Relaxed surfaces of BaSrCa5SiBi2O6 (Fmm2)

Miller indices refer to the conventional cell with roughly a = 6.9 Å, b = 6.9 Å, c = 27.9 Å. A slab's termination, or an adsorbate's site, needn't be the most stable one. Unless it was free, the lattice is the bulk crystal's, which may come from another functional.

A (001) slab (1 Ba, 2 Bi, 5 Ca, 6 O, 1 Si and 1 Sr atoms), relaxed in r2SCAN with the first 6 atoms held:
16
Lattice="4.9047 0 0 0.0369 4.9046 0 0 0 26.5964" pbc="T T F"
O 3.415 1.501 12.26
O 1.527 3.404 12.26
Si 2.471 2.452 13.192
Ca 0 0 13.269
O 1.528 1.516 14.132
O 3.414 3.388 14.132
Sr 0 0 7.966
Bi 2.471 2.452 8.342
O 0 0 10.455
Ca 2.452 0 10.617
Ca 0.018 2.452 10.617
Ca 2.452 0 15.751
Ca 0.018 2.452 15.751
O 0 0 15.864
Bi 2.471 2.452 18.017
Ba 0 0 18.613

A (111) slab (6 Ba, 12 Bi, 30 Ca, 36 O, 6 Si and 6 Sr atoms), relaxed in r2SCAN with the first 42 atoms held:
96
Lattice="9.8094 0 0 2.4339 14.0625 0 0 0 30.2882" pbc="T T F"
O 2.471 10.481 12.236
O 7.375 10.481 12.236
Ca 4.923 10.678 12.271
Ca 9.828 10.678 12.271
Ca 2.471 13.266 12.729
Ca 7.375 13.266 12.729
Ca 2.489 1.657 13.164
O 4.942 1.69 13.17
Ca 7.394 1.657 13.164
O 9.846 1.69 13.17
Ba 4.942 4.547 13.676
Ba 9.846 4.547 13.676
O 5.886 12.01 14.031
O 10.79 12.01 14.031
Bi 4.942 8.039 14.294
Bi 9.846 8.039 14.294
O 3.999 13.851 14.373
O 8.903 13.851 14.373
Ca 2.489 10.25 14.686
Ca 7.394 10.25 14.686
Si 4.942 12.762 15.131
Si 9.846 12.762 15.131
Ca 4.96 1.229 15.579
Ca 9.865 1.229 15.579
O 3.997 11.678 15.905
O 8.902 11.678 15.905
Bi 2.508 3.459 15.974
Bi 7.412 3.459 15.974
O 5.885 13.524 16.216
O 10.789 13.524 16.216
Sr 2.508 7.123 16.623
Sr 7.412 7.123 16.623
O 2.508 9.626 17.066
O 7.412 9.626 17.066
Ca 4.96 9.822 17.1
Ca 9.865 9.822 17.1
Ca 2.508 12.41 17.559
Ca 7.412 12.41 17.559
Ca 2.526 0.802 17.993
O 4.978 0.835 17.999
Ca 7.431 0.802 17.993
O 9.883 0.835 17.999
Ca 9.769 0.073 8.058
O 9.18 2.06 8.429
Ca 6.953 2.334 8.434
Ca 2.659 2.369 8.411
O 4.729 2.879 8.533
Ba 4.812 5.47 8.88
Ba 9.7 5.59 8.858
O 1.742 0.517 9.306
O 10.943 12.89 9.324
Bi 9.89 8.832 9.477
Bi 4.922 8.855 9.482
O 6.094 12.663 9.532
O 6.446 0.637 9.679
Ca 7.483 11.053 9.906
Ca 2.509 11.015 9.997
Si 5.001 13.52 10.295
Si 9.863 13.593 10.343
Ca 9.69 2.027 10.723
Ca 4.868 1.96 10.783
Bi 2.327 4.308 10.973
Bi 7.324 4.37 11.031
O 8.967 12.481 11.13
O 3.896 12.581 11.067
O 3.296 0.377 11.45
O 8.308 0.327 11.477
Sr 2.482 7.971 11.774
Sr 7.356 8.004 11.752
Ba 4.955 3.634 18.507
Ba 9.877 3.585 18.548
O 10.729 11.126 18.784
O 5.932 11.161 18.762
Bi 4.923 7.147 19.165
Bi 9.704 7.171 19.23
O 4.16 13.058 19.178
O 8.878 12.946 19.262
Ca 7.289 9.449 19.519
Ca 2.456 9.522 19.456
Si 5.049 11.917 19.926
Si 10 11.994 19.985
Ca 5.002 0.438 20.3
Ca 0.228 0.394 20.405
O 4.065 10.789 20.558
O 11.097 12.833 20.766
Bi 7.431 2.574 20.891
Bi 2.585 2.67 20.898
O 9.205 10.887 20.95
O 6.128 12.596 20.963
Sr 7.289 5.812 21.133
Sr 2.424 6.079 21.12
O 2.334 8.463 21.659
Ca 10.067 9 21.832
Ca 4.568 9.075 21.799
O 6.784 9.389 21.8
Ca 7.414 11.353 22.203
